Relaxed point defects in Ba2Si5N8 (Pmn21)

Each is one defect in a periodic cell, named by the atoms that it adds and removes. Nearby atoms may have rearranged, and its site needn't be the most stable one. Unless it was free, the lattice is the bulk crystal's, which may come from another functional.

Fe in place of one Si atom (Ba16FeN64Si39, charge -2, atomic moments summing to 3.7 μB), loosely relaxed in r2SCAN:
120
Lattice="0 6.9675 -9.3863 0 6.9675 9.3863 11.567 6.9675 0" pbc="T T T"
N 5.821 11.024 -8.471
Si 7.235 11.59 -7.618
N 10.059 13.28 -7.528
N 2.934 8.341 -6.206
N 4.361 10.813 -5.986
N 7.216 10.818 -6.005
N 10.142 10.832 -6.002
Ba 0.019 8.048 -5.941
Ba 5.778 7.99 -5.941
Si 8.676 9.883 -5.584
Si 2.881 9.878 -5.533
Si 0.003 4.186 -4.965
Si 5.782 11.134 -4.97
Ba 2.891 6.142 -4.654
Ba 8.684 13.08 -4.692
N 0.001 5.749 -4.394
N 5.818 12.689 -4.384
N 8.664 9.864 -3.81
N 2.914 9.835 -3.738
N 5.787 9.905 -3.728
N 11.563 9.922 -3.735
N 11.544 16.889 -3.654
Si 5.792 6.593 -2.891
Si 1.449 9.303 -2.903
Si 4.347 9.297 -2.902
Si 7.234 9.302 -2.929
Si 10.103 9.3 -2.949
Si 5.786 13.562 -2.919
Si 11.554 13.558 -2.902
Si 10.107 16.266 -2.898
N 1.358 7.623 -2.811
N 4.425 7.62 -2.793
N 7.17 7.622 -2.827
N 7.153 14.599 -2.831
N 10.171 14.583 -2.839
N 5.797 5.565 -1.512
N 0.004 12.548 -1.517
N 11.543 12.521 -1.533
N 5.793 12.557 -1.518
N 10.049 10.068 -1.373
N 1.462 3.097 -1.322
N 1.475 10.079 -1.287
N 4.331 10.113 -1.317
N 7.235 10.07 -1.314
Ba 2.889 12.924 -1.28
N 7.259 17.04 -1.303
N 10.099 17.04 -1.285
Ba 8.696 12.902 -1.229
Ba 2.856 5.914 -1.149
Si 0.005 11.011 -0.869
Si 5.787 11.018 -0.873
Si 11.531 10.977 -0.861
Si 2.914 2.791 -0.278
Si 2.923 9.788 -0.274
Si 8.67 9.752 -0.282
Si 8.677 16.716 -0.26
Ba 0.012 0.895 0.003
Ba 0.009 7.803 0
Ba 5.781 7.808 0.005
Ba 5.781 14.786 -0.005
N 3.035 8.245 0.292
N 8.678 8.19 0.303
N 2.882 15.144 0.282
N 8.663 15.154 0.308
N 11.364 10.833 0.825
N 3.034 4.002 0.868
N 0.009 11.031 0.918
N 5.765 11.023 0.913
N 2.891 11.009 0.97
N 8.611 10.96 0.97
N 8.691 17.945 0.977
Si 10.121 11.527 1.744
Si 4.326 4.61 1.755
Fe 1.366 4.721 1.819
N 1.461 6.602 1.822
Si 8.682 7.338 1.784
Si 2.923 7.417 1.783
Si 1.446 11.613 1.775
Si 4.339 11.615 1.769
Si 7.207 11.587 1.771
N 10.024 13.224 1.844
N 4.279 13.29 1.837
Si 2.899 14.312 1.777
Si 8.676 14.274 1.777
Si 10.135 18.568 1.771
N 4.254 6.306 1.895
N 7.315 6.302 1.865
N 1.519 13.289 1.875
N 7.281 13.27 1.866
N 2.999 8.406 3.194
N 8.672 8.353 3.177
N 8.683 15.315 3.154
N 1.434 10.838 3.389
N 7.205 10.826 3.394
N 10.129 10.809 3.409
N 4.359 10.879 3.396
Ba 5.783 7.976 3.462
Ba 11.562 14.947 3.457
N 1.422 3.748 3.579
Si 2.912 9.925 3.834
Si 8.676 9.891 3.829
Si 5.788 11.16 4.424
Si 0.009 4.152 4.453
Ba 2.862 6.078 4.615
Ba 8.702 13.074 4.681
N 5.795 12.715 5.011
N 11.533 12.695 5.009
N 2.895 9.899 5.611
N 5.791 9.92 5.649
N 8.671 9.877 5.617
Si 4.342 9.297 6.444
N 1.371 7.629 6.525
N 4.404 7.612 6.497
Si 1.448 9.315 6.46
Si 7.232 9.31 6.467
Si 11.562 13.565 6.472
N 10.188 14.589 6.549
N 4.359 10.025 8.048
Ba 8.684 12.909 8.141
Si 5.784 10.995 8.524

Fe in place of one Si atom (Ba16FeN64Si39, atomic moments summing to 3.7 μB), relaxed in r2SCAN:
120
Lattice="0 6.9675 -9.3863 0 6.9675 9.3863 11.567 6.9675 0" pbc="T T T"
N 5.81 11.021 -8.473
Si 7.239 11.591 -7.614
N 10.058 13.274 -7.527
N 2.907 8.353 -6.205
N 4.359 10.822 -5.996
N 7.212 10.822 -6
N 10.142 10.825 -5.999
Ba 0 8.01 -5.934
Ba 5.792 7.988 -5.936
Si 8.674 9.889 -5.574
Si 2.898 9.883 -5.529
Si 5.786 11.143 -4.963
Si 11.565 11.157 -4.965
Ba 2.891 6.13 -4.691
Ba 8.681 13.087 -4.697
N 5.794 12.701 -4.384
N 11.565 12.718 -4.396
N 8.667 9.878 -3.795
N 2.909 9.865 -3.747
N 5.783 9.918 -3.721
N 11.562 9.924 -3.732
N 11.552 16.895 -3.679
Si 5.789 6.597 -2.903
Si 1.45 9.311 -2.91
Si 4.342 9.301 -2.906
Si 7.232 9.308 -2.926
Si 10.104 9.304 -2.942
Si 5.781 13.565 -2.911
Si 11.561 13.57 -2.915
Si 10.109 16.275 -2.906
N 1.368 7.631 -2.83
N 4.416 7.622 -2.817
N 7.163 7.627 -2.829
N 7.153 14.597 -2.831
N 10.183 14.594 -2.824
N 5.79 5.572 -1.518
N 0.001 12.546 -1.521
N 5.778 12.548 -1.519
N 11.56 12.539 -1.539
N 1.461 3.11 -1.317
Ba 2.888 5.931 -1.255
N 1.467 10.074 -1.291
N 4.325 10.076 -1.296
N 7.24 10.074 -1.308
N 10.07 10.069 -1.346
N 7.256 17.04 -1.301
N 10.103 17.038 -1.288
Ba 2.89 12.926 -1.238
Ba 8.673 12.907 -1.238
Si 0.002 11.011 -0.867
Si 5.781 11.012 -0.868
Si 11.532 10.997 -0.903
Si 2.907 2.791 -0.299
Si 2.899 9.762 -0.269
Si 8.667 9.751 -0.276
Si 8.677 16.716 -0.261
Ba 5.812 7.814 -0.007
Ba 11.565 7.829 0.001
Ba 5.79 14.783 0.001
Ba 11.558 14.771 -0.021
N 2.914 8.195 0.298
N 8.681 8.192 0.307
N 2.888 15.178 0.311
N 8.676 15.153 0.31
N 11.428 10.96 0.837
N 2.999 4.043 0.888
N 0.004 11.021 0.916
N 5.772 11.021 0.915
N 2.891 10.979 0.977
N 8.635 10.97 0.971
N 8.686 17.942 0.977
Fe 1.417 4.599 1.761
Si 4.367 4.626 1.769
Si 8.682 7.333 1.786
Si 2.965 7.385 1.786
Si 1.442 11.599 1.771
Si 4.339 11.599 1.771
Si 7.21 11.588 1.775
Si 10.097 11.569 1.763
Si 2.894 14.311 1.785
Si 8.678 14.289 1.785
Si 10.131 18.562 1.772
N 4.287 6.312 1.885
N 7.309 6.303 1.864
N 1.557 6.36 1.898
N 1.52 13.28 1.854
N 4.267 13.279 1.85
N 7.298 13.269 1.868
N 10.054 13.258 1.86
N 2.915 8.378 3.173
N 8.674 8.354 3.176
N 8.686 15.32 3.166
N 1.427 10.833 3.389
N 4.357 10.84 3.391
N 7.205 10.822 3.393
N 10.136 10.819 3.395
N 1.43 3.805 3.529
Ba 5.81 7.988 3.471
Ba 11.549 14.955 3.466
Si 2.895 9.913 3.826
Si 8.675 9.889 3.827
Si 5.785 11.152 4.426
Si 11.561 11.138 4.452
Ba 2.883 6.105 4.675
Ba 8.67 13.086 4.685
N 5.784 12.71 5.004
N 11.548 12.71 5.001
N 2.891 9.886 5.603
N 8.673 9.883 5.614
N 5.788 9.922 5.659
Si 4.338 9.303 6.449
N 1.371 7.631 6.543
N 4.402 7.622 6.528
Si 1.447 9.312 6.457
Si 7.233 9.309 6.468
Si 11.564 13.567 6.475
N 10.189 14.593 6.536
N 4.338 10.057 8.058
Ba 8.681 12.913 8.148
Si 5.791 11.004 8.516

Fe in place of one Si atom (Ba16FeN64Si39, charge +2, atomic moments summing to 1.7 μB), loosely relaxed in r2SCAN:
120
Lattice="0 6.9675 -9.3863 0 6.9675 9.3863 11.567 6.9675 0" pbc="T T T"
N 5.782 11.016 -8.47
Si 7.22 11.59 -7.611
N 10.055 13.272 -7.542
N 2.88 8.354 -6.219
N 4.356 10.823 -5.992
N 7.212 10.829 -5.99
N 10.143 10.823 -6.005
Ba 5.78 7.991 -5.942
Ba 11.565 14.908 -5.906
Si 2.902 9.881 -5.561
Si 8.673 9.89 -5.578
Si 0 4.203 -4.989
Si 5.783 11.156 -4.958
Ba 2.911 6.134 -4.684
Ba 8.657 13.104 -4.686
N 0 5.74 -4.378
N 5.763 12.717 -4.384
N 2.895 9.887 -3.777
N 8.68 9.884 -3.783
N 0 2.969 -3.732
N 0 9.945 -3.703
N 5.79 9.931 -3.717
Si 0 6.605 -2.907
Si 5.802 6.606 -2.905
Si 1.461 9.31 -2.922
Si 4.341 9.319 -2.915
Si 7.231 9.319 -2.914
Si 10.116 9.41 -2.921
Si 5.765 13.574 -2.905
Si 10.105 16.277 -2.922
N 1.374 7.635 -2.838
N 4.433 7.64 -2.831
N 7.193 7.635 -2.83
N 7.134 14.608 -2.83
N 10.192 14.603 -2.838
N -0.001 5.578 -1.524
N 5.806 5.584 -1.518
N 0 12.542 -1.507
N 5.76 12.551 -1.518
N 1.46 3.107 -1.297
Ba 2.913 5.964 -1.255
N 1.469 10.084 -1.303
N 4.315 10.08 -1.297
N 7.251 10.087 -1.302
N 10.107 10.074 -1.297
Ba 8.654 12.933 -1.252
N 7.252 17.048 -1.297
N 10.099 17.052 -1.304
Ba 2.931 12.901 -1.223
Si 0 4.058 -0.855
Si 5.78 11.016 -0.867
Si 0 10.939 -0.844
Si 2.904 2.781 -0.262
Si 2.901 9.742 -0.259
Si 8.663 9.749 -0.262
Si 8.666 16.71 -0.259
Ba 0 0.86 0.048
Ba -0.001 7.765 -0.016
Ba 5.775 7.812 0.007
Ba 5.793 14.779 0.005
N 2.876 8.184 0.312
N 8.69 8.186 0.299
N 2.877 15.154 0.299
N 8.69 15.153 0.312
N 0 4.043 0.92
N 0 11.032 0.908
N 5.785 11.016 0.916
N 2.888 4.008 0.973
N 2.895 10.974 0.974
N 8.678 10.976 0.973
N 8.672 17.941 0.974
Si 1.444 4.622 1.77
Si 4.343 4.618 1.773
Si 2.889 7.327 1.79
Si 8.677 7.331 1.781
Si 1.452 11.594 1.771
Si 4.347 11.59 1.775
Si 7.224 11.586 1.773
Si 10.123 11.59 1.769
N 1.512 13.271 1.845
Si 2.89 14.299 1.781
Si 8.679 14.295 1.79
Si 10.116 18.562 1.771
N 1.511 6.298 1.88
N 4.26 6.298 1.869
N 7.306 6.302 1.854
N 4.261 13.269 1.854
N 7.307 13.265 1.87
N 10.056 13.266 1.88
N 2.883 8.35 3.179
N 8.688 8.354 3.167
N 8.685 15.317 3.179
N 1.428 3.858 3.396
Ba 0 8.026 3.394
Ba 5.789 7.992 3.443
N 1.424 10.822 3.382
N 4.355 10.83 3.397
N 7.211 10.823 3.394
N 10.139 10.825 3.395
Si 2.895 9.89 3.808
Si 8.664 9.881 3.826
Si -0.001 4.118 4.392
Si 5.784 11.156 4.428
Ba 2.941 6.108 4.669
Ba 8.625 13.075 4.668
N -0.001 5.739 4.986
N 5.804 12.717 5.003
N 2.887 9.884 5.603
N 8.671 9.887 5.61
N 5.777 9.931 5.669
Fe 0 6.586 6.478
N 1.36 7.657 6.535
Si 4.336 9.319 6.472
Si 7.226 9.319 6.471
Si 1.45 9.411 6.465
N 10.207 14.624 6.535
N 4.374 7.636 6.556
N 4.316 10.087 8.084
Ba 8.637 12.901 8.164
Si 5.786 11.016 8.519

Fe in place of one Si atom (Ba16FeN64Si39, charge -4, atomic moments summing to 2.5 μB), loosely relaxed in r2SCAN:
120
Lattice="0 6.9675 -9.3863 0 6.9675 9.3863 11.567 6.9675 0" pbc="T T T"
N 5.812 11.023 -8.467
Si 7.229 11.591 -7.62
N 10.055 13.275 -7.517
N 2.961 8.316 -6.2
Ba 5.791 7.999 -5.967
Ba 0.023 8.085 -5.971
N 4.374 10.805 -5.981
N 7.221 10.823 -6.004
N 10.142 10.832 -6.003
Si 8.678 9.879 -5.589
Si 2.903 9.855 -5.532
Si 0.004 4.19 -4.968
Si 5.787 11.137 -4.967
Ba 8.693 13.082 -4.668
Ba 2.886 6.132 -4.614
N 5.815 12.697 -4.388
N 11.565 12.728 -4.404
N 8.665 9.859 -3.816
N 2.929 9.825 -3.732
N 5.795 9.906 -3.723
N 11.564 9.923 -3.742
N 11.545 16.912 -3.675
Si 10.104 9.298 -2.954
Si 5.791 6.595 -2.885
Si 1.442 9.317 -2.92
Si 4.355 9.296 -2.895
Si 7.239 9.302 -2.923
Si 5.789 13.565 -2.917
Si 11.557 13.565 -2.904
Si 10.118 16.28 -2.912
N 1.356 7.635 -2.804
N 4.429 7.622 -2.77
N 7.17 7.624 -2.815
N 7.151 14.604 -2.824
N 10.177 14.596 -2.825
N 5.79 5.566 -1.507
N 11.549 12.513 -1.541
N 0.005 12.559 -1.503
N 5.799 12.56 -1.515
N 10.042 10.069 -1.391
N 1.472 3.088 -1.337
N 1.478 10.088 -1.291
N 4.339 10.121 -1.317
N 7.245 10.072 -1.309
Ba 2.889 12.91 -1.321
N 7.253 17.051 -1.306
N 10.095 17.054 -1.288
Ba 8.705 12.889 -1.22
Ba 2.823 5.9 -1.113
Si 0.007 11.02 -0.87
Si 5.799 11.022 -0.869
Si 11.534 10.96 -0.877
Si 2.905 2.783 -0.255
Si 2.929 9.789 -0.28
Si 8.688 9.762 -0.258
Si 8.668 16.721 -0.267
Ba 0.011 0.913 0.03
Ba 5.798 7.815 0.013
Ba 5.777 14.795 0.014
Ba 11.565 14.794 -0.008
N 8.681 8.184 0.301
N 3.065 8.252 0.285
N 2.882 15.117 0.269
N 8.637 15.159 0.291
N 11.368 10.746 0.785
N 3.002 3.976 0.901
N 0.008 11.031 0.918
N 5.779 11.018 0.914
N 2.895 11.006 0.967
N 8.65 10.969 0.985
N 8.688 17.946 0.975
Si 4.294 4.596 1.757
N 1.452 6.636 1.76
Si 8.68 7.334 1.786
Si 2.919 7.418 1.772
Si 1.45 11.61 1.775
Si 4.349 11.607 1.766
Si 7.24 11.579 1.768
Si 10.262 11.561 1.795
N 4.283 13.276 1.837
N 10.012 13.256 1.784
Si 2.906 14.298 1.776
Si 8.662 14.279 1.761
Si 10.132 18.569 1.771
Fe 1.181 4.786 1.908
N 4.242 6.296 1.898
N 7.311 6.299 1.861
N 1.523 13.28 1.887
N 7.277 13.264 1.88
N 8.68 15.315 3.147
N 8.649 8.338 3.188
N 2.999 8.398 3.194
Ba 5.783 7.975 3.449
N 1.436 10.837 3.388
N 7.198 10.825 3.398
N 10.098 10.795 3.429
N 4.358 10.873 3.395
Ba 11.564 14.905 3.432
N 1.462 3.718 3.598
Si 2.911 9.917 3.832
Si 8.66 9.879 3.833
Si 0.024 4.193 4.37
Si 5.785 11.166 4.425
Ba 2.852 6.047 4.611
Ba 8.689 13.067 4.683
N 5.786 12.725 5.008
N 11.52 12.705 5.022
N 2.898 9.895 5.606
N 8.663 9.875 5.623
N 5.787 9.926 5.651
Si 4.341 9.299 6.448
N 1.372 7.629 6.519
N 4.407 7.616 6.499
Si 1.45 9.31 6.453
Si 7.228 9.312 6.47
Si 11.562 13.568 6.478
N 10.187 14.592 6.554
N 4.353 10.026 8.055
Ba 8.687 12.911 8.123
Si 5.776 10.998 8.53

Fe in place of one Si atom (Ba16FeN64Si39, charge -3, atomic moments summing to 3.1 μB), loosely relaxed in r2SCAN:
120
Lattice="0 6.9675 -9.3863 0 6.9675 9.3863 11.567 6.9675 0" pbc="T T T"
N 5.816 11.024 -8.47
Si 7.23 11.593 -7.619
N 10.059 13.282 -7.528
N 2.952 8.332 -6.207
Ba 0.03 8.07 -5.952
N 4.367 10.811 -5.982
N 7.217 10.819 -6.006
N 10.141 10.834 -6.004
Ba 5.776 7.991 -5.944
Si 8.676 9.882 -5.588
Si 2.889 9.869 -5.534
Si 0.004 4.185 -4.968
Si 5.784 11.135 -4.969
Ba 8.689 13.082 -4.682
Ba 2.884 6.142 -4.647
N 0.004 5.751 -4.398
N 5.827 12.692 -4.382
N 8.663 9.86 -3.815
N 2.922 9.834 -3.736
N 5.792 9.906 -3.725
N 11.563 9.919 -3.74
N 11.544 16.897 -3.659
Si 10.102 9.298 -2.953
Si 5.788 6.593 -2.887
Si 1.447 9.309 -2.912
Si 4.35 9.299 -2.9
Si 7.236 9.302 -2.926
Si 5.789 13.563 -2.914
Si 11.555 13.559 -2.903
Si 10.111 16.272 -2.904
N 1.358 7.626 -2.813
N 4.426 7.623 -2.787
N 7.169 7.621 -2.823
N 7.154 14.6 -2.824
N 10.173 14.587 -2.837
N 5.795 5.567 -1.508
N 11.546 12.513 -1.54
N 0.009 12.552 -1.513
N 5.799 12.558 -1.514
N 10.045 10.068 -1.387
N 1.47 3.09 -1.335
N 1.479 10.083 -1.289
N 4.337 10.118 -1.318
N 7.242 10.071 -1.312
Ba 2.891 12.917 -1.292
N 7.254 17.049 -1.307
N 10.095 17.048 -1.286
Ba 8.715 12.896 -1.208
Ba 2.838 5.901 -1.125
Si 0.007 11.014 -0.87
Si 5.796 11.019 -0.869
Si 11.534 10.963 -0.876
Si 2.908 2.782 -0.261
Si 2.929 9.787 -0.277
Si 8.684 9.762 -0.266
Si 8.669 16.723 -0.265
Ba 0.018 0.91 0.012
Ba 0.009 7.815 -0.009
Ba 5.785 7.811 0.008
Ba 5.776 14.791 0
N 3.057 8.247 0.288
N 8.677 8.191 0.304
N 2.876 15.122 0.271
N 8.636 15.163 0.303
N 11.366 10.764 0.794
N 3.011 3.975 0.897
N 0.008 11.032 0.917
N 5.774 11.02 0.914
N 2.894 11.006 0.969
N 8.634 10.969 0.979
N 8.689 17.95 0.975
Si 4.307 4.6 1.753
N 1.445 6.641 1.784
Si 8.681 7.339 1.786
Si 2.918 7.418 1.778
Si 10.219 11.545 1.772
Si 1.449 11.609 1.775
Si 4.346 11.612 1.767
Si 7.229 11.583 1.77
N 10.02 13.246 1.794
N 4.284 13.285 1.83
Si 2.902 14.304 1.776
Si 8.668 14.277 1.768
Si 10.133 18.572 1.77
Fe 1.242 4.785 1.868
N 4.242 6.297 1.896
N 7.313 6.303 1.867
N 1.522 13.282 1.888
N 7.278 13.269 1.883
N 8.682 15.315 3.15
N 8.666 8.346 3.185
N 3.007 8.399 3.197
Ba 0.001 7.955 3.444
N 1.434 10.832 3.387
N 7.202 10.824 3.397
N 10.117 10.804 3.421
N 4.358 10.878 3.395
Ba 5.778 7.97 3.46
N 1.44 3.738 3.595
Si 2.913 9.919 3.832
Si 8.67 9.887 3.83
Si 0.015 4.171 4.419
Si 5.787 11.16 4.424
Ba 2.853 6.063 4.61
Ba 8.695 13.071 4.681
N 5.789 12.716 5.013
N 11.514 12.703 5.013
N 2.896 9.896 5.607
N 5.788 9.921 5.65
N 8.666 9.875 5.62
Si 4.34 9.297 6.446
N 1.371 7.624 6.52
N 4.406 7.613 6.501
Si 1.449 9.308 6.454
Si 7.23 9.311 6.468
Si 11.557 13.566 6.473
N 10.183 14.59 6.557
N 4.353 10.027 8.052
Ba 8.686 12.913 8.137
Si 5.779 10.998 8.527

Fe in place of one Si atom (Ba16FeN64Si39, charge -1, atomic moments summing to 4.5 μB), loosely relaxed in r2SCAN:
120
Lattice="0 6.9675 -9.3863 0 6.9675 9.3863 11.567 6.9675 0" pbc="T T T"
N 5.816 11.023 -8.472
Si 7.238 11.591 -7.615
N 10.059 13.278 -7.526
N 2.916 8.35 -6.21
N 4.362 10.816 -5.992
N 7.214 10.821 -6.002
N 10.143 10.829 -5.999
Ba 0.011 8.025 -5.936
Ba 5.787 7.987 -5.936
Si 8.675 9.887 -5.578
Si 2.889 9.882 -5.532
Si 0.002 4.187 -4.964
Si 5.784 11.139 -4.966
Ba 2.89 6.137 -4.675
Ba 8.679 13.088 -4.697
N 0.001 5.749 -4.392
N 5.804 12.696 -4.384
N 8.666 9.872 -3.801
N 2.911 9.85 -3.745
N 5.786 9.911 -3.724
N 11.563 9.924 -3.73
N 11.551 16.891 -3.671
Si 5.791 6.596 -2.897
Si 1.451 9.308 -2.906
Si 4.345 9.3 -2.904
Si 7.233 9.304 -2.927
Si 10.104 9.302 -2.944
Si 5.785 13.564 -2.915
Si 11.56 13.565 -2.906
Si 10.11 16.27 -2.903
N 1.366 7.627 -2.817
N 4.42 7.622 -2.804
N 7.167 7.624 -2.828
N 7.155 14.598 -2.832
N 10.179 14.589 -2.833
N 5.792 5.569 -1.516
N 0.002 12.548 -1.518
N 11.554 12.531 -1.533
N 5.787 12.552 -1.519
N 10.059 10.07 -1.356
N 1.462 3.102 -1.316
N 1.471 10.078 -1.29
N 4.327 10.095 -1.307
N 7.238 10.071 -1.311
Ba 2.888 12.919 -1.268
N 7.259 17.041 -1.303
N 10.102 17.04 -1.288
Ba 2.877 5.934 -1.204
Ba 8.681 12.909 -1.232
Si 0.003 11.011 -0.868
Si 5.784 11.015 -0.871
Si 11.527 10.987 -0.887
Si 2.914 2.78 -0.29
Si 8.666 9.749 -0.279
Si 2.91 9.774 -0.271
Si 8.678 16.716 -0.261
Ba 0.004 0.873 0
Ba 0.011 7.8 0.004
Ba 5.789 7.808 0.002
Ba 5.788 14.78 -0.004
N 2.974 8.22 0.296
N 8.679 8.191 0.306
N 2.885 15.15 0.291
N 8.671 15.154 0.31
N 11.402 10.904 0.835
N 3.017 4.002 0.888
N 0.006 11.026 0.918
N 5.769 11.022 0.914
N 2.891 10.995 0.973
N 8.624 10.965 0.97
N 8.689 17.945 0.977
Fe 1.404 4.636 1.76
Si 4.352 4.619 1.762
Si 8.682 7.336 1.786
Si 2.919 7.392 1.787
Si 1.444 11.605 1.774
Si 4.339 11.606 1.771
Si 7.207 11.589 1.773
Si 10.101 11.552 1.753
N 4.273 13.284 1.847
Si 2.896 14.309 1.78
Si 8.675 14.283 1.782
Si 10.133 18.566 1.773
N 4.26 6.306 1.887
N 7.311 6.304 1.864
N 1.484 6.487 1.852
N 10.034 13.241 1.852
N 1.519 13.283 1.869
N 7.286 13.271 1.863
N 2.963 8.391 3.187
N 8.675 8.355 3.176
N 8.683 15.318 3.161
N 1.431 10.835 3.39
N 7.207 10.826 3.392
N 10.135 10.816 3.4
N 4.359 10.861 3.395
N 1.433 3.796 3.548
Ba -0.001 7.981 3.455
Ba 5.792 7.98 3.463
Si 2.905 9.916 3.831
Si 8.677 9.891 3.827
Si 5.788 11.157 4.425
Si 0.004 4.166 4.453
Ba 2.871 6.096 4.646
Ba 8.685 13.085 4.68
N 5.789 12.713 5.009
N 11.534 12.704 5.008
N 2.894 9.894 5.61
N 8.674 9.881 5.615
N 5.79 9.922 5.655
Si 4.341 9.3 6.447
N 1.371 7.63 6.533
N 4.405 7.618 6.516
Si 1.448 9.313 6.46
Si 7.234 9.31 6.466
Si 11.562 13.568 6.475
N 10.187 14.593 6.549
N 4.348 10.042 8.056
Ba 8.681 12.916 8.148
Si 5.789 11 8.519

Fe in place of one Si atom (Ba16FeN64Si39, charge +1, atomic moments summing to 2.7 μB), loosely relaxed in r2SCAN:
120
Lattice="0 6.9675 -9.3863 0 6.9675 9.3863 11.567 6.9675 0" pbc="T T T"
N 5.78 11.015 -8.471
Si 7.22 11.589 -7.618
N 10.054 13.265 -7.563
N 2.891 8.342 -6.222
Ba -0.001 7.955 -5.962
N 4.354 10.816 -5.993
N 7.206 10.83 -5.998
N 10.139 10.837 -6.005
Ba 5.783 7.979 -5.935
Si 2.899 9.87 -5.564
Si 8.672 9.902 -5.572
Si 0 4.226 -4.995
Si 5.78 11.154 -4.961
Ba 2.914 6.14 -4.692
Ba 8.653 13.108 -4.693
N 0 5.772 -4.402
N 5.76 12.713 -4.383
N 2.896 9.872 -3.779
N 8.673 9.933 -3.78
N 0 3.033 -3.722
N 0 9.895 -3.716
N 5.789 9.93 -3.717
Si 0 6.608 -2.912
Si 5.809 6.606 -2.906
Si 1.459 9.291 -2.922
Si 4.341 9.313 -2.918
Si 7.238 9.326 -2.918
Si 10.118 9.444 -2.921
Si 5.758 13.574 -2.907
Si 10.107 16.259 -2.922
N 1.384 7.618 -2.833
N 4.436 7.635 -2.83
N 7.194 7.641 -2.84
N 7.131 14.602 -2.829
N 10.182 14.585 -2.833
N 0 5.592 -1.523
N 5.815 5.582 -1.52
N 0 12.49 -1.482
N 5.751 12.549 -1.521
N 1.467 3.147 -1.291
N 1.471 10.047 -1.3
N 4.317 10.07 -1.298
N 7.249 10.089 -1.302
N 10.101 10.114 -1.291
N 7.25 17.038 -1.298
N 10.096 17.014 -1.3
Ba 2.915 5.964 -1.249
Ba 2.889 12.909 -1.232
Ba 8.652 12.931 -1.248
Si 5.776 11.014 -0.868
Si 0 4.076 -0.849
Si 0 10.92 -0.846
Si 2.899 2.79 -0.263
Si 2.899 9.733 -0.261
Si 8.668 9.758 -0.263
Si 8.667 16.701 -0.261
Ba 0.001 0.849 0.007
Ba 0 7.77 0.026
Ba 5.786 7.802 0.002
Ba 5.782 14.769 0.001
N 2.891 8.178 0.323
N 8.688 8.195 0.298
N 8.676 15.146 0.323
N 2.879 15.162 0.298
N 0 4.061 0.923
N 0 10.996 0.918
N 5.787 11.015 0.915
N 2.892 4.013 0.977
N 2.897 10.968 0.969
N 8.675 10.98 0.977
N 8.67 17.936 0.969
Si 1.445 4.619 1.781
Si 4.343 4.62 1.778
N 7.303 6.3 1.847
Si 2.895 7.328 1.803
Si 8.677 7.326 1.773
Si 1.448 11.586 1.76
Si 4.347 11.589 1.768
Si 7.224 11.587 1.778
Si 10.122 11.587 1.782
N 1.513 13.265 1.824
N 4.264 13.268 1.846
Si 2.891 14.294 1.773
Si 8.673 14.296 1.803
Si 10.119 18.553 1.76
N 1.521 6.296 1.901
N 4.268 6.299 1.877
N 7.3 13.266 1.877
N 10.047 13.264 1.901
N 8.677 8.342 3.164
N 2.891 8.356 3.191
N 8.677 15.324 3.19
N 1.428 3.83 3.388
N 1.429 10.836 3.382
N 4.361 10.83 3.389
N 7.212 10.815 3.394
N 10.139 10.797 3.388
Ba 0 7.998 3.466
Ba 5.784 7.979 3.451
Si 2.895 9.901 3.815
Si 8.667 9.87 3.822
Si 0 4.099 4.402
Si 5.787 11.154 4.426
Ba 2.898 6.106 4.683
Ba 8.668 13.073 4.682
N 0 5.688 4.966
N 5.807 12.713 5.004
N 2.894 9.933 5.606
N 8.671 9.872 5.607
N 5.778 9.93 5.669
Fe 0 6.599 6.479
N 4.373 7.641 6.546
N 1.36 7.73 6.527
Si 4.329 9.325 6.468
Si 7.225 9.313 6.469
Si 1.448 9.444 6.466
N 10.207 14.697 6.527
N 4.318 10.089 8.084
Ba 8.678 12.909 8.154
Si 5.791 11.014 8.518
